Relaxed surfaces of Ba2SrSc2O6 (I4/mmm)

Miller indices refer to the conventional cell with roughly a = 4.1 Å, c = 20.8 Å. A slab's termination, or an adsorbate's site, needn't be the most stable one. Unless it was free, the lattice is the bulk crystal's, which may come from another functional.

A (001) slab (4 Ba, 12 O, 4 Sc and 2 Sr atoms), relaxed in r2SCAN:
22
Lattice="4.1092 0 0 0 4.1092 0 0 0 34.1922" pbc="T T F"
O 0 0 7.938
Ba 2.055 2.055 8.16
Sc 0 0 9.877
O 2.055 0 10.243
O 0 2.055 10.243
Sr 2.055 2.055 11.895
O 2.055 0 13.538
O 0 2.055 13.538
Sc 0 0 13.911
Ba 2.055 2.055 15.642
O 0 0 15.886
O 2.055 2.055 18.307
Ba 0 0 18.55
Sc 2.055 2.055 20.282
O 2.055 0 20.654
O 0 2.055 20.654
Sr 0 0 22.297
O 2.055 0 23.949
O 0 2.055 23.949
Sc 2.055 2.055 24.316
Ba 0 0 26.032
O 2.055 2.055 26.255
